Relaxed crystal structures

Cs3PtH5 (P4/mbm), relaxed in r2SCAN:
{"group": "P4/mbm", "cell": {"a": 8.142, "c": 6.247}, "sites": [["Cs", "2a", 0, 0, 0], ["Cs", "4h", 0.1841, 0.6841, 0.5], ["Pt", "2d", 0, 0.5, 0], ["H", "2b", 0, 0, 0.5], ["H", "8k", 0.3974, 0.8974, 0.1844]]}

Ba3AuH5 (P4/mmm), relaxed in r2SCAN:
{"group": "P4/mmm", "cell": {"a": 4.398, "c": 9.829}, "sites": [["Ba", "1a", 0, 0, 0], ["Ba", "2h", 0.5, 0.5, 0.2865], ["Au", "1b", 0, 0, 0.5], ["H", "4i", 0, 0.5, 0.1737], ["H", "1c", 0.5, 0.5, 0]]}

Ba3AuH5 (P63/mmc), relaxed in r2SCAN:
{"group": "P6_3/mmc", "cell": {"a": 4.451, "c": 21.146}, "sites": [["Au", "2a", 0, 0, 0], ["Ba", "4f", "1/3", "2/3", 0.1086], ["Ba", "2d", "2/3", "1/3", 0.25], ["H", "2c", "1/3", "2/3", 0.25], ["H", "4f", "2/3", "1/3", 0.121], ["H", "4e", 0, 0, 0.1757]]}

Ra3AuH5 (P63/mmc), relaxed in r2SCAN:
{"group": "P6_3/mmc", "cell": {"a": 4.608, "c": 21.706}, "sites": [["Au", "2a", 0, 0, 0], ["Ra", "4f", "1/3", "2/3", 0.107], ["Ra", "2d", "2/3", "1/3", 0.25], ["H", "2c", "1/3", "2/3", 0.25], ["H", "4f", "2/3", "1/3", 0.1202], ["H", "4e", 0, 0, 0.1749]]}

Rb3BaH5 (P-3m1), relaxed in r2SCAN:
{"group": "P-3m1", "cell": {"a": 4.321, "c": 27.067}, "sites": [["Ba", "2d", "1/3", "2/3", 0.0557], ["Rb", "2d", "2/3", "1/3", 0.1839], ["Rb", "2c", 0, 0, 0.3102], ["Rb", "2d", "1/3", "2/3", 0.4367], ["H", "1a", 0, 0, 0], ["H", "2d", "2/3", "1/3", 0.0439], ["H", "2c", 0, 0, 0.1224], ["H", "2d", "1/3", "2/3", 0.247], ["H", "2d", "2/3", "1/3", 0.3735], ["H", "1b", 0, 0, 0.5]]}

K3BaH5 (P-3m1), relaxed in r2SCAN:
{"group": "P-3m1", "cell": {"a": 4.208, "c": 25.645}, "sites": [["Ba", "2d", "1/3", "2/3", 0.0599], ["K", "2d", "2/3", "1/3", 0.1919], ["K", "2c", 0, 0, 0.315], ["K", "2d", "1/3", "2/3", 0.4383], ["H", "1a", 0, 0, 0], ["H", "2d", "2/3", "1/3", 0.0451], ["H", "2c", 0, 0, 0.1319], ["H", "2d", "1/3", "2/3", 0.2534], ["H", "2d", "2/3", "1/3", 0.3767], ["H", "1b", 0, 0, 0.5]]}

Ba3AuH5 (Cmcm), relaxed in r2SCAN:
{"group": "Cmcm", "cell": {"a": 4.277, "b": 14.161, "c": 12.412}, "sites": [["Au", "4c", 0, 0.8078, 0.25], ["Ba", "4c", 0, 0.0923, 0.25], ["Ba", "8f", 0, 0.3763, 0.0428], ["H", "8f", 0, 0.5401, 0.1429], ["H", "8f", 0, 0.1922, 0.0659], ["H", "4a", 0, 0, 0]]}

Rb3BaH5 (P63/mmc), relaxed in LDA:
{"group": "P6_3/mmc", "cell": {"a": 4.192, "c": 25.701}, "sites": [["Ba", "2c", "1/3", "2/3", 0.25], ["Rb", "4f", "2/3", "1/3", 0.1266], ["Rb", "2a", 0, 0, 0], ["H", "2d", "2/3", "1/3", 0.25], ["H", "4e", 0, 0, 0.1875], ["H", "4f", "1/3", "2/3", 0.0635]]}

Sr3AuH5 (Cmcm), relaxed in r2SCAN:
{"group": "Cmcm", "cell": {"a": 4.014, "b": 13.239, "c": 11.579}, "sites": [["Au", "4c", 0, 0.8077, 0.25], ["Sr", "4c", 0, 0.0827, 0.25], ["Sr", "8f", 0, 0.3752, 0.0396], ["H", "8f", 0, 0.5378, 0.1416], ["H", "8f", 0, 0.1926, 0.0701], ["H", "4a", 0, 0, 0]]}

Cs3BaH5 (P-3m1), relaxed in LDA:
{"group": "P-3m1", "cell": {"a": 4.296, "c": 27.224}, "sites": [["Ba", "2d", "1/3", "2/3", 0.0529], ["Cs", "2d", "2/3", "1/3", 0.176], ["Cs", "2c", 0, 0, 0.3053], ["Cs", "2d", "1/3", "2/3", 0.4351], ["H", "1a", 0, 0, 0], ["H", "2d", "2/3", "1/3", 0.0425], ["H", "2c", 0, 0, 0.112], ["H", "2d", "1/3", "2/3", 0.2406], ["H", "2d", "2/3", "1/3", 0.3702], ["H", "1b", 0, 0, 0.5]]}

Rb3RaH5 (P-3m1), relaxed in r2SCAN:
{"group": "P-3m1", "cell": {"a": 4.407, "c": 27.076}, "sites": [["Ra", "2d", "1/3", "2/3", 0.0585], ["Rb", "2d", "2/3", "1/3", 0.189], ["Rb", "2c", 0, 0, 0.3133], ["Rb", "2d", "1/3", "2/3", 0.4378], ["H", "1a", 0, 0, 0], ["H", "2d", "2/3", "1/3", 0.0432], ["H", "2c", 0, 0, 0.1284], ["H", "2d", "1/3", "2/3", 0.2511], ["H", "2d", "2/3", "1/3", 0.3756], ["H", "1b", 0, 0, 0.5]]}
